Relaxed point defects in PZn2N3 (Cmc21)

Each is one defect in a periodic cell, named by the atoms that it adds and removes. Nearby atoms may have rearranged, and its site needn't be the most stable one. Unless it was free, the lattice is the bulk crystal's, which may come from another functional.

One interstitial N atom (N49P16Zn32, charge -1), loosely relaxed in r2SCAN:
97
Lattice="9.3288 -5.4476 0 -9.3288 -5.4476 0 0 -5.4476 -9.8628" pbc="T T T"
Zn -7.806 -11.75 -9.86
Zn 3.12 -9.051 -9.858
Zn 3.001 -14.491 -9.813
Zn -1.48 -11.834 -9.787
Zn -3.131 -9.061 -9.844
Zn 1.484 -11.814 -9.735
N -0.533 -14.575 -8.58
N -4.615 -11.54 -8.2
N 4.652 -11.521 -8.207
N 0.033 -8.791 -8.209
N 0.593 -14.003 -7.923
N -5.924 -9.224 -7.852
N 3.34 -9.173 -7.862
N 5.987 -9.237 -7.869
N -1.382 -6.572 -7.889
N 1.339 -6.477 -7.857
N -1.222 -11.967 -7.783
N -3.251 -9.258 -7.842
N 1.464 -11.714 -7.688
P 4.649 -9.998 -7.454
P -0.008 -7.274 -7.466
Zn -3.022 -12.778 -7.391
Zn 3.147 -12.737 -7.364
Zn 7.694 -10.119 -7.369
P -4.604 -10.027 -7.448
Zn -1.475 -10.025 -7.388
Zn -3.149 -7.315 -7.397
Zn 3.148 -7.249 -7.399
P 0.187 -12.598 -7.278
Zn -7.666 -10.036 -7.273
Zn 1.58 -9.842 -7.33
N 0.005 -7.49 -5.758
N -4.633 -10.24 -5.741
N 4.663 -10.226 -5.74
N 0.077 -12.864 -5.581
N -1.326 -9.796 -5.389
N -5.977 -7.093 -5.36
N -3.293 -7.054 -5.403
N 3.331 -7.07 -5.401
N 6.023 -7.091 -5.394
N -1.303 -4.313 -5.417
N 1.379 -9.757 -5.343
N 1.387 -4.364 -5.294
Zn -3.122 -8.997 -4.96
P 0.015 -8.997 -4.984
P -4.643 -6.292 -4.972
P 4.682 -6.304 -4.984
Zn -1.521 -11.755 -4.93
Zn 1.606 -11.695 -4.859
Zn -6.17 -9.018 -4.883
Zn 3.17 -8.992 -4.9
Zn 6.233 -9.022 -4.908
Zn -1.514 -6.258 -4.928
Zn 1.545 -6.307 -4.902
P 0.044 -3.55 -4.949
N -0.015 -8.787 -3.309
N -4.656 -6.081 -3.266
N 4.66 -6.087 -3.279
N 0.004 -3.384 -3.238
N -3.378 -9.207 -2.983
N -1.349 -6.492 -2.951
N 3.341 -9.225 -2.917
N 7.972 -6.569 -2.949
N -7.983 -6.522 -2.889
N 1.342 -6.521 -2.923
N -3.305 -3.795 -2.915
N 3.293 -3.79 -2.894
Zn -1.599 -10.056 -2.69
Zn 1.542 -10.013 -2.509
P -0.014 -7.294 -2.528
P -4.653 -4.573 -2.499
P 4.644 -4.571 -2.521
P -0.005 -1.864 -2.507
Zn -6.199 -7.297 -2.429
Zn -3.109 -7.301 -2.44
Zn 3.11 -7.299 -2.42
Zn 6.194 -7.305 -2.442
Zn -1.529 -4.578 -2.418
Zn 1.526 -4.596 -2.432
N -0.051 -7.591 -0.872
N -1.474 -9.955 -0.782
N -4.663 -4.809 -0.803
N 4.649 -4.821 -0.823
N -0.01 -2.1 -0.806
N 1.283 -9.866 -0.56
N 5.958 -7.136 -0.453
N -5.997 -7.101 -0.434
N -3.293 -7.111 -0.444
N 3.269 -7.104 -0.427
N -1.342 -4.411 -0.418
N 1.341 -4.414 -0.437
P -0.163 -9.197 -0.253
Zn -3.093 -9.076 -0.005
P -4.641 -6.323 -0.042
P 4.629 -6.328 -0.046
Zn 7.754 -6.332 -0.023
P 0.007 -3.609 -0.044

One interstitial N atom (N49P16Zn32, charge -3), loosely relaxed in r2SCAN:
97
Lattice="9.3288 -5.4476 0 -9.3288 -5.4476 0 0 -5.4476 -9.8628" pbc="T T T"
Zn 7.798 -11.71 -9.861
Zn 3.017 -14.474 -9.807
P -0.068 -14.365 -9.848
Zn 1.472 -6.3 -9.795
Zn -2.912 -14.321 -9.734
N -0.975 -13.083 -9.186
N 4.66 -11.552 -8.203
N -4.708 -11.534 -8.207
N -0.021 -8.826 -8.225
N 0.141 -14.537 -7.999
N 1.229 -12.018 -7.951
N 3.306 -9.285 -7.866
N -3.351 -9.221 -7.867
N -1.354 -6.542 -7.863
N 6.014 -9.256 -7.805
N -6.007 -9.234 -7.81
N 1.359 -6.582 -7.822
P -0.218 -12.839 -7.713
Zn 2.979 -12.755 -7.386
Zn 1.488 -10.129 -7.434
P -4.675 -10.026 -7.432
P 4.661 -10.047 -7.446
Zn -1.565 -9.946 -7.369
Zn 3.132 -7.358 -7.388
Zn -3.144 -7.291 -7.375
P -0.008 -7.323 -7.448
Zn -3.157 -12.756 -7.33
Zn -7.728 -10.094 -7.283
Zn 7.85 -10.051 -7.322
N -1.449 -11.848 -7.227
N -0.007 -7.538 -5.763
N -4.651 -10.28 -5.733
N 4.65 -10.261 -5.736
N 0.089 -13.041 -5.637
N 1.317 -9.857 -5.463
N -1.39 -9.758 -5.356
N -6.019 -7.105 -5.393
N -3.33 -7.099 -5.373
N 3.314 -7.132 -5.407
N 5.954 -7.17 -5.295
N -1.315 -4.42 -5.31
N 1.385 -4.424 -5.293
Zn -1.487 -11.81 -5.11
P -0.01 -9.055 -5.01
P 4.644 -6.35 -4.951
P -4.684 -6.319 -4.976
Zn 1.539 -6.349 -5.009
Zn 1.471 -11.799 -4.933
Zn 3.077 -9.069 -4.925
Zn 6.232 -9.077 -4.898
Zn -6.201 -9.034 -4.897
Zn -3.151 -9.045 -4.893
Zn -1.525 -6.347 -4.877
P 0.046 -3.59 -4.939
N 0.067 -8.824 -3.365
N -4.681 -6.092 -3.27
N 4.631 -6.078 -3.256
N 0.011 -3.39 -3.208
N 1.397 -6.453 -3.076
N 7.983 -6.53 -2.975
N -3.319 -9.253 -2.917
N 3.296 -9.242 -2.941
N -1.287 -6.565 -2.88
N -7.997 -6.498 -2.912
N -3.333 -3.81 -2.89
N 3.337 -3.756 -2.897
P 0.14 -7.331 -2.577
Zn -1.501 -10.04 -2.503
Zn 6.216 -7.289 -2.488
P -4.696 -4.574 -2.51
Zn -1.519 -4.601 -2.486
Zn 1.548 -4.575 -2.48
P 4.662 -4.569 -2.484
P -0.011 -1.849 -2.519
Zn -6.235 -7.28 -2.439
Zn -3.089 -7.331 -2.448
Zn 3.086 -7.306 -2.435
Zn 1.502 -10.009 -2.34
N 0.525 -7.722 -1.11
N -4.737 -4.779 -0.803
N 4.635 -4.799 -0.804
N -0.013 -2.07 -0.807
N -1.323 -9.845 -0.549
N -3.44 -7.053 -0.512
N 3.345 -7.112 -0.453
N 6.02 -7.067 -0.475
N 1.311 -4.378 -0.476
N -1.403 -4.289 -0.481
N 1.307 -9.882 -0.366
N -6.09 -7.101 -0.433
P -4.757 -6.295 -0.056
Zn 1.493 -6.345 -0.05
P 4.668 -6.301 -0.057
Zn -1.721 -6.113 -0.052
P -0.016 -3.571 -0.064
Zn 3.119 -3.61 0.001
Zn -3.202 -3.538 0

One interstitial N atom (N49P16Zn32, charge +2, atomic moments summing to 0.7 μB), loosely relaxed in r2SCAN:
97
Lattice="9.3288 -5.4476 0 -9.3288 -5.4476 0 0 -5.4476 -9.8628" pbc="T T T"
Zn 3.138 -14.49 -9.858
Zn 7.798 -11.766 -9.846
N -1.946 -12.184 -8.272
N 0.006 -14.225 -8.18
N 4.679 -11.567 -8.226
N -4.714 -11.546 -8.246
N 0.016 -8.806 -8.206
N 1.502 -11.977 -7.851
N -6 -9.258 -7.861
N 3.341 -9.253 -7.873
N 6.008 -9.3 -7.877
N -3.33 -9.242 -7.878
N 1.341 -6.51 -7.867
N -1.341 -6.511 -7.848
N -1.011 -11.759 -7.646
P 4.659 -10.076 -7.453
P -4.661 -10.04 -7.452
Zn 3.265 -12.791 -7.374
Zn -7.735 -10.076 -7.354
Zn 1.569 -10.006 -7.383
Zn 7.793 -10.03 -7.358
Zn -3.119 -7.29 -7.385
P 0.005 -7.286 -7.441
Zn 3.059 -7.334 -7.391
P 0.318 -12.861 -7.337
Zn -1.542 -9.746 -7.325
Zn 5.765 -7.463 -7.318
N -4.649 -10.265 -5.754
N 4.676 -10.268 -5.753
N 0.101 -13.009 -5.717
N 0.011 -7.526 -5.736
N -1.33 -9.826 -5.372
N 1.354 -9.83 -5.399
N -5.986 -7.123 -5.389
N -3.298 -7.115 -5.383
N 3.344 -7.124 -5.41
N 6.03 -7.107 -5.412
N -1.324 -4.38 -5.372
N 1.372 -4.415 -5.372
P 0.023 -9.038 -4.969
P -4.647 -6.327 -4.985
P 4.673 -6.321 -4.981
Zn -1.537 -11.752 -4.899
Zn 1.613 -11.728 -4.867
Zn -6.184 -9.052 -4.905
Zn -3.129 -9.055 -4.914
Zn 3.14 -9.053 -4.918
Zn 6.216 -9.053 -4.908
Zn -1.527 -6.324 -4.898
Zn 1.569 -6.346 -4.908
P 0.036 -3.642 -4.944
N 0.013 -8.826 -3.27
N -4.661 -6.1 -3.292
N 4.677 -6.112 -3.291
N 0.032 -3.385 -3.263
N -3.299 -9.28 -2.934
N 3.324 -9.257 -2.935
N -7.969 -6.518 -2.91
N -1.335 -6.519 -2.872
N 1.366 -6.526 -2.925
N 8.003 -6.533 -2.934
N -3.32 -3.794 -2.931
N 3.34 -3.808 -2.923
Zn -3.168 -7.345 -2.551
Zn -6.197 -7.325 -2.464
P 0.032 -7.316 -2.525
Zn 3.146 -7.327 -2.469
Zn 6.217 -7.31 -2.454
P -4.661 -4.589 -2.527
P 4.679 -4.601 -2.52
Zn -1.528 -4.53 -2.497
P 0.02 -1.862 -2.513
Zn -1.524 -10.045 -2.437
Zn 1.556 -10.035 -2.43
Zn 1.573 -4.599 -2.436
N 0.019 -7.519 -0.802
N -4.669 -4.811 -0.826
N 4.673 -4.82 -0.82
N 0.004 -2.092 -0.814
N -3.403 -7.157 -0.557
N -6.046 -7.112 -0.47
N 3.339 -7.122 -0.479
N 6.03 -7.11 -0.467
Zn -1.632 -6.322 -0.456
N -1.347 -4.385 -0.458
N -1.333 -9.82 -0.434
N 1.351 -9.815 -0.437
N 1.345 -4.397 -0.443
P -4.706 -6.325 -0.094
P 4.679 -6.336 -0.075
P 0.004 -3.603 -0.057
Zn -3.132 -9.06 -0.01
P 0.009 -9.035 -0.049
Zn -7.81 -6.312 -0.004
Zn 1.581 -6.325 -0.017
Zn -3.133 -3.594 -0.008
Zn 3.134 -3.606 -0.007

One interstitial N atom (N49P16Zn32, charge -2, atomic moments summing to 0.8 μB), loosely relaxed in r2SCAN:
97
Lattice="9.3288 -5.4476 0 -9.3288 -5.4476 0 0 -5.4476 -9.8628" pbc="T T T"
Zn 7.81 -11.69 -9.861
Zn 3.09 -9.058 -9.861
Zn -3.21 -8.972 -9.85
Zn -3.092 -14.458 -9.832
Zn 3.026 -14.478 -9.814
P -0.051 -14.374 -9.835
Zn 1.474 -6.322 -9.792
N -0.708 -12.875 -9.275
N 4.663 -11.558 -8.199
N -4.71 -11.543 -8.2
N -0.026 -8.835 -8.223
N 0.079 -14.496 -8.018
N 1.324 -11.995 -7.879
N 3.31 -9.278 -7.866
N -3.351 -9.235 -7.86
N -1.358 -6.541 -7.866
N 6.006 -9.265 -7.836
N -6.017 -9.245 -7.816
N 1.35 -6.585 -7.812
P -0.101 -12.805 -7.634
Zn 3.063 -12.763 -7.365
Zn 1.509 -10.091 -7.412
P -4.683 -10.033 -7.431
Zn -1.566 -9.992 -7.389
P 4.657 -10.049 -7.442
Zn 3.125 -7.356 -7.377
Zn -3.137 -7.302 -7.365
P -0.018 -7.327 -7.447
Zn -3.198 -12.79 -7.337
N -1.463 -11.926 -7.311
Zn -7.761 -10.087 -7.319
Zn 7.808 -10.055 -7.327
N -0.027 -7.547 -5.76
N 0.096 -13.035 -5.691
N -4.659 -10.281 -5.731
N 4.657 -10.264 -5.733
N -1.378 -9.802 -5.386
N 1.327 -9.849 -5.44
N -6.001 -7.113 -5.371
N -3.314 -7.103 -5.363
N 3.312 -7.135 -5.397
N 5.961 -7.164 -5.31
N -1.324 -4.411 -5.322
N 1.38 -4.419 -5.323
Zn -1.493 -11.826 -5.099
P -0.015 -9.065 -5.013
P 4.645 -6.351 -4.955
P -4.668 -6.324 -4.966
Zn 1.534 -6.346 -5.023
P 0.043 -3.595 -4.961
Zn 1.499 -11.795 -4.936
Zn -3.137 -9.056 -4.902
Zn 3.086 -9.067 -4.905
Zn 6.217 -9.075 -4.89
Zn -6.2 -9.045 -4.9
Zn -1.521 -6.34 -4.872
N 0.029 -8.82 -3.36
N -4.669 -6.092 -3.26
N 4.636 -6.082 -3.258
N 0.008 -3.374 -3.237
N 1.385 -6.462 -3.086
N 7.985 -6.515 -2.977
N -3.321 -9.249 -2.915
N 3.289 -9.247 -2.917
N -7.994 -6.492 -2.916
N -1.3 -6.549 -2.853
N -3.339 -3.802 -2.887
N 3.325 -3.767 -2.898
P 0.117 -7.32 -2.588
Zn -1.499 -10.026 -2.48
Zn 6.217 -7.285 -2.481
P -4.696 -4.574 -2.499
Zn -1.523 -4.578 -2.487
Zn 1.534 -4.582 -2.483
P 4.658 -4.569 -2.5
P -0.009 -1.841 -2.526
Zn -6.235 -7.283 -2.444
Zn -3.108 -7.322 -2.445
Zn 3.084 -7.298 -2.441
Zn 1.495 -10.007 -2.331
N 0.553 -7.739 -1.113
N -4.724 -4.795 -0.794
N 4.65 -4.788 -0.795
N -0.016 -2.066 -0.813
N -1.357 -9.783 -0.506
N -3.437 -7.098 -0.474
N 3.348 -7.106 -0.457
N 6.031 -7.054 -0.472
N 1.294 -4.386 -0.481
N -1.42 -4.277 -0.481
N -6.091 -7.106 -0.438
N 1.298 -9.899 -0.338
P 4.672 -6.308 -0.05
P -0.031 -3.573 -0.066
P -4.758 -6.312 -0.044
Zn 1.511 -6.332 -0.007
Zn -1.81 -6.091 -0.05

One interstitial Zn atom (N48P16Zn33, charge +1, atomic moments summing to 0.7 μB), loosely relaxed in r2SCAN:
97
Lattice="9.3288 -5.4476 0 -9.3288 -5.4476 0 0 -5.4476 -9.8628" pbc="T T T"
Zn -1.519 -6.339 -9.851
Zn 3.157 -14.468 -9.819
Zn -7.789 -11.772 -9.849
Zn 1.558 -11.757 -9.84
Zn -3.127 -9.02 -9.843
Zn 3.132 -9.03 -9.829
Zn -2.126 -13.767 -8.784
N 0.01 -14.266 -8.224
N -4.677 -11.516 -8.212
N 4.697 -11.508 -8.192
N 0.013 -8.832 -8.208
N -1.351 -6.565 -7.863
N 1.338 -6.522 -7.858
N -1.343 -11.978 -7.821
N 1.36 -11.954 -7.845
N -6.012 -9.221 -7.826
N -3.318 -9.234 -7.843
N 3.346 -9.225 -7.848
N 6.042 -9.212 -7.537
P 0.041 -12.744 -7.416
Zn 3.143 -12.733 -7.373
Zn -7.781 -10.041 -7.382
P -4.671 -10.003 -7.433
Zn -1.536 -10.014 -7.381
Zn 1.562 -10.016 -7.387
P 4.668 -10.013 -7.388
Zn -3.143 -7.306 -7.355
P 0.008 -7.325 -7.448
Zn 3.111 -7.299 -7.389
Zn -3.296 -12.579 -7.184
Zn 7.808 -10.188 -7.226
N 0.016 -12.991 -5.731
N 4.603 -10.27 -5.694
N -4.659 -10.246 -5.723
N 0.002 -7.534 -5.748
N -1.345 -9.828 -5.376
N 1.349 -9.833 -5.403
N -6.022 -7.123 -5.38
N -3.331 -7.099 -5.352
N 3.32 -7.1 -5.402
N 1.348 -4.394 -5.395
N 6.008 -7.08 -5.268
N -1.331 -4.394 -5.31
P 0.013 -9.044 -4.993
P -4.695 -6.322 -4.961
P 0.022 -3.607 -4.956
Zn -1.507 -11.775 -4.916
Zn 1.547 -11.759 -4.907
Zn 6.186 -9.059 -4.924
Zn -6.218 -9.044 -4.932
Zn -3.125 -9.042 -4.907
Zn 3.114 -9.029 -4.905
Zn -1.526 -6.344 -4.893
Zn 1.542 -6.323 -4.926
P 4.637 -6.308 -4.945
N 0.026 -8.812 -3.296
N -4.697 -6.081 -3.263
N 4.614 -6.094 -3.261
N 0.028 -3.375 -3.261
N -3.337 -9.259 -2.866
N 3.317 -9.22 -2.923
N 7.986 -6.559 -2.931
N -7.985 -6.509 -2.922
N -1.315 -6.517 -2.91
N 1.367 -6.51 -2.943
N -3.322 -3.797 -2.918
N 3.294 -3.778 -2.941
Zn -1.443 -10.075 -2.575
Zn -3.137 -7.206 -2.56
Zn 1.565 -10.033 -2.453
P 0.036 -7.304 -2.53
Zn 6.199 -7.31 -2.45
P -4.675 -4.557 -2.507
Zn -1.532 -4.562 -2.47
P 4.594 -4.602 -2.534
P 0.014 -1.863 -2.509
Zn -6.214 -7.297 -2.444
Zn 3.111 -7.313 -2.411
Zn 1.532 -4.585 -2.444
N 0.081 -7.544 -0.84
N -4.686 -4.761 -0.802
N 4.595 -4.817 -0.831
N 0.024 -2.085 -0.809
Zn -3.125 -9.093 -0.732
N -1.218 -9.912 -0.562
N 1.428 -9.839 -0.453
N -6.012 -7.099 -0.454
N 6.016 -7.079 -0.456
N -3.335 -7.016 -0.548
N 1.356 -4.384 -0.452
N -1.342 -4.347 -0.467
N 3.33 -7.1 -0.423
P 0.084 -9.061 -0.102
P -4.685 -6.283 -0.073
Zn -1.49 -6.251 -0.076
P 0.017 -3.591 -0.052
P 4.67 -6.311 -0.031

One interstitial P atom (N48P17Zn32, charge +5), loosely relaxed in r2SCAN:
97
Lattice="9.3288 -5.4476 0 -9.3288 -5.4476 0 0 -5.4476 -9.8628" pbc="T T T"
Zn -6.223 -9.108 -9.856
P 0.111 -14.413 -9.796
P -4.653 -11.817 -9.812
Zn 1.585 -11.716 -9.823
Zn 3.125 -9.055 -9.849
Zn -3.153 -9.027 -9.842
Zn -1.556 -6.474 -9.807
Zn 1.574 -6.368 -9.831
N -1.535 -14.844 -9.74
P -2.427 -13.719 -8.85
N 4.734 -11.473 -8.214
N 0.028 -8.816 -8.179
N 0.282 -14.333 -8.12
N -1.504 -12.533 -8.062
N -4.679 -11.51 -8.147
N -6.009 -9.199 -7.864
N 3.358 -9.211 -7.872
N -1.317 -6.538 -7.854
N 1.201 -11.875 -7.845
N -3.331 -9.211 -7.832
N 1.381 -6.533 -7.85
N 6.068 -9.087 -7.749
P 0.057 -12.877 -7.401
Zn 3.085 -12.701 -7.42
P -4.691 -9.974 -7.417
Zn 1.572 -9.986 -7.35
P 4.667 -9.993 -7.446
Zn -3.132 -7.25 -7.355
P 0.046 -7.301 -7.427
Zn -7.667 -10.109 -7.288
Zn -1.546 -9.744 -7.334
Zn 3.108 -7.327 -7.332
Zn 8.011 -10.154 -7.249
Zn -3.279 -12.382 -7.06
N 4.722 -10.223 -5.769
N -0.009 -12.981 -5.732
N -4.683 -10.236 -5.715
N 0.006 -7.517 -5.728
N -1.313 -9.851 -5.36
N 1.391 -9.806 -5.368
N -6.006 -7.06 -5.445
N 3.316 -7.117 -5.373
N -3.296 -7.094 -5.338
N -1.344 -4.377 -5.335
N 1.346 -4.378 -5.342
N 6.011 -7.068 -5.204
Zn -3.157 -9.053 -5.018
P 0.058 -9.021 -4.985
P -4.667 -6.295 -5.01
Zn -1.48 -11.817 -4.897
Zn 1.559 -11.744 -4.906
Zn -6.235 -8.973 -4.934
Zn 6.21 -9.047 -4.873
Zn -1.489 -6.309 -4.874
Zn 1.557 -6.308 -4.878
P 4.611 -6.304 -4.918
P 0.009 -3.603 -4.927
Zn 3.16 -9.033 -4.848
N -0.001 -8.809 -3.268
N -4.681 -6.106 -3.287
N 4.574 -6.112 -3.248
N -0.02 -3.356 -3.243
N 3.247 -3.763 -2.955
Zn -1.519 -10.069 -2.935
N -3.396 -9.273 -2.936
N -7.985 -6.52 -2.927
N 1.357 -6.522 -2.907
N 7.971 -6.524 -2.864
N -3.318 -3.812 -2.894
N 3.329 -9.277 -2.839
Zn -3.12 -7.272 -2.822
N -1.337 -6.514 -2.824
P 4.501 -4.629 -2.56
Zn 1.537 -10.054 -2.469
P 0.034 -7.305 -2.488
Zn 6.175 -7.327 -2.457
P -4.643 -4.614 -2.485
P 0.014 -1.848 -2.487
Zn 3.092 -7.353 -2.388
Zn -6.214 -7.287 -2.447
Zn 1.495 -4.58 -2.449
Zn -1.535 -4.533 -2.44
Zn -3.068 -9.315 -1.026
N 4.558 -4.844 -0.858
N 0.083 -7.524 -0.778
N -4.538 -4.927 -0.779
N 0.014 -2.064 -0.781
N 1.225 -9.921 -0.495
N 6.002 -7.082 -0.472
N 1.352 -4.368 -0.454
N 3.31 -7.153 -0.382
N -5.942 -7.146 -0.449
N -1.35 -4.322 -0.415
Zn -1.365 -6.2 -0.169
N -3.229 -7.336 -0.137
P 4.648 -6.331 -0.044
P 0.03 -3.579 -0.029

N in place of one Zn atom (N49P16Zn31, charge +1), loosely relaxed in r2SCAN:
96
Lattice="9.3288 -5.4476 0 -9.3288 -5.4476 0 0 -5.4476 -9.8628" pbc="T T T"
Zn -7.695 -11.749 -9.856
P 0.098 -14.367 -9.81
Zn -1.563 -11.748 -9.843
Zn 1.505 -11.719 -9.802
Zn -1.524 -6.363 -9.847
N 2.991 -14.441 -9.631
N -4.693 -11.525 -8.291
N 4.63 -11.583 -8.196
N -0.002 -8.803 -8.199
N -0.022 -14.196 -8.147
N -6.163 -9.137 -8.103
N 6.02 -9.288 -7.892
N -3.372 -9.209 -7.925
N 3.329 -9.243 -7.875
N -1.357 -6.514 -7.853
N 1.331 -6.483 -7.884
N -1.379 -11.922 -7.83
N 1.305 -11.902 -7.818
P -4.693 -10.023 -7.583
P 4.659 -10.043 -7.463
Zn -3.144 -12.771 -7.426
P -0.032 -12.679 -7.393
Zn -7.856 -10.016 -7.351
Zn -1.572 -9.986 -7.373
Zn 1.537 -9.977 -7.359
Zn 7.792 -10.037 -7.358
Zn -3.126 -7.309 -7.383
P -0.005 -7.289 -7.448
Zn 3.113 -7.307 -7.424
Zn 3.058 -12.694 -7.345
N -4.782 -10.219 -5.872
N 4.669 -10.265 -5.768
N -0.015 -12.933 -5.704
N 0.009 -7.508 -5.739
N -1.356 -9.795 -5.37
N 1.347 -9.809 -5.372
N -6.023 -7.099 -5.39
N -3.315 -7.127 -5.407
N 3.279 -7.12 -5.437
N 5.979 -7.054 -5.447
N -1.344 -4.357 -5.38
N 1.337 -4.36 -5.387
P 4.608 -6.317 -5.05
P 0.007 -9.024 -4.965
Zn 6.193 -9.008 -4.957
P -4.654 -6.33 -4.999
P -0.005 -3.565 -4.967
Zn -1.573 -11.736 -4.897
Zn 1.534 -11.726 -4.87
Zn -6.221 -9.023 -4.913
Zn -3.154 -9.047 -4.896
Zn 3.141 -9.048 -4.897
Zn -1.544 -6.305 -4.912
Zn 1.534 -6.307 -4.897
N -4.626 -6.123 -3.32
N 4.617 -6.124 -3.326
N 0.03 -3.341 -3.269
N 0.035 -8.813 -3.24
N -3.279 -3.787 -2.993
N -3.322 -9.315 -2.868
N 3.386 -9.279 -2.917
N -7.981 -6.459 -2.862
N -1.329 -6.521 -2.917
N 1.378 -6.521 -2.893
N 7.977 -6.518 -2.903
N 3.321 -3.805 -2.937
Zn -6.183 -7.308 -2.497
Zn -3.108 -7.343 -2.454
P 0.018 -7.291 -2.5
Zn 6.187 -7.319 -2.486
P -4.583 -4.621 -2.53
Zn -1.527 -4.571 -2.46
P 4.628 -4.645 -2.527
P 0.005 -1.834 -2.494
Zn -1.486 -10.029 -2.444
Zn 1.645 -9.992 -2.36
Zn 3.114 -7.398 -2.395
Zn 1.539 -4.573 -2.447
N -4.387 -4.967 -0.942
N 0.013 -7.481 -0.78
N 4.523 -4.973 -0.827
N 0.029 -2.068 -0.793
N -1.07 -9.892 -0.456
N 5.984 -7.153 -0.467
N -5.973 -7.118 -0.518
N -1.321 -4.375 -0.462
N 1.362 -4.368 -0.452
N -3.273 -7.253 -0.43
N 3.195 -7.338 -0.303
N 1.688 -9.539 -0.24
P -4.6 -6.366 -0.134
Zn -3.144 -3.647 -0.059
P 4.632 -6.44 -0.001
Zn 6.303 -3.703 0.001
P 0.015 -3.589 -0.043
Zn 3.147 -3.595 -0.004

N in place of one Zn atom (N49P16Zn31, charge +3), loosely relaxed in r2SCAN:
96
Lattice="9.3288 -5.4476 0 -9.3288 -5.4476 0 0 -5.4476 -9.8628" pbc="T T T"
Zn -7.71 -11.812 -9.855
Zn 3.146 -9.064 -9.856
P 0.101 -14.354 -9.822
P 4.684 -11.898 -9.828
Zn -1.566 -11.731 -9.833
Zn 1.418 -11.688 -9.822
Zn -1.497 -6.362 -9.847
N 2.857 -14.229 -9.54
N -4.706 -11.52 -8.28
N 0.004 -14.206 -8.165
N 4.623 -11.597 -8.192
N -6.144 -9.1 -8.167
N 0.002 -8.807 -8.204
N 1.328 -11.911 -7.855
N 6.029 -9.3 -7.92
N -3.341 -9.208 -7.922
N 3.334 -9.243 -7.87
N -1.356 -6.516 -7.86
N 1.331 -6.485 -7.894
N -1.365 -11.933 -7.84
P -4.629 -10.043 -7.56
P 4.665 -10.039 -7.464
Zn -3.12 -12.792 -7.411
P -0.014 -12.688 -7.402
Zn -7.854 -10.035 -7.361
Zn -1.54 -9.997 -7.36
Zn 1.537 -9.978 -7.362
Zn 7.797 -10.047 -7.354
P -0.006 -7.295 -7.45
Zn 3.105 -7.309 -7.413
Zn 3.061 -12.649 -7.288
Zn -3.098 -7.32 -7.346
N -4.771 -10.215 -5.875
N 4.683 -10.26 -5.767
N 0.003 -12.932 -5.72
N 0.011 -7.51 -5.745
N -1.363 -9.794 -5.363
N 1.344 -9.819 -5.378
N -6.018 -7.094 -5.364
N -3.313 -7.127 -5.38
N 3.276 -7.117 -5.432
N 5.982 -7.061 -5.447
N -1.339 -4.352 -5.384
N 1.353 -4.354 -5.405
P 4.611 -6.323 -5.053
P 0.005 -9.026 -4.974
P -4.646 -6.321 -4.982
P 0.007 -3.563 -4.98
Zn -1.564 -11.739 -4.906
Zn 1.528 -11.73 -4.86
Zn 3.139 -9.053 -4.94
Zn -6.213 -9.024 -4.9
Zn -3.144 -9.043 -4.86
Zn 6.204 -9.009 -4.94
Zn -1.535 -6.3 -4.914
Zn 1.526 -6.299 -4.91
N -4.642 -6.11 -3.297
N 4.619 -6.136 -3.327
N 0.033 -3.342 -3.281
N 0.04 -8.811 -3.247
N -3.292 -3.797 -2.961
N 3.37 -9.262 -2.929
N -1.341 -6.525 -2.917
N 1.369 -6.508 -2.895
N 7.977 -6.523 -2.913
N 3.321 -3.814 -2.93
N -3.33 -9.328 -2.813
N -7.977 -6.465 -2.849
Zn -1.481 -10.039 -2.463
Zn 3.098 -7.376 -2.508
Zn -6.186 -7.323 -2.488
Zn -3.119 -7.343 -2.465
P 0.01 -7.289 -2.518
Zn 6.196 -7.317 -2.503
P 4.614 -4.666 -2.513
P -4.61 -4.609 -2.523
Zn -1.518 -4.577 -2.471
Zn 1.532 -4.56 -2.46
P 0.001 -1.84 -2.501
Zn 1.632 -9.995 -2.433
N -4.521 -4.893 -0.881
N 0.016 -7.477 -0.788
N 4.44 -5.055 -0.823
N 0.02 -2.075 -0.798
N -1.034 -9.9 -0.473
N 5.994 -7.173 -0.473
N -5.978 -7.134 -0.506
N -1.323 -4.38 -0.472
N 1.361 -4.362 -0.463
N -3.288 -7.19 -0.438
N 3.201 -7.555 -0.274
N 1.755 -9.483 -0.24
P -4.633 -6.349 -0.114
Zn -3.122 -3.659 -0.055
Zn -2.973 -9.094 -0.005
P 0.008 -3.591 -0.046
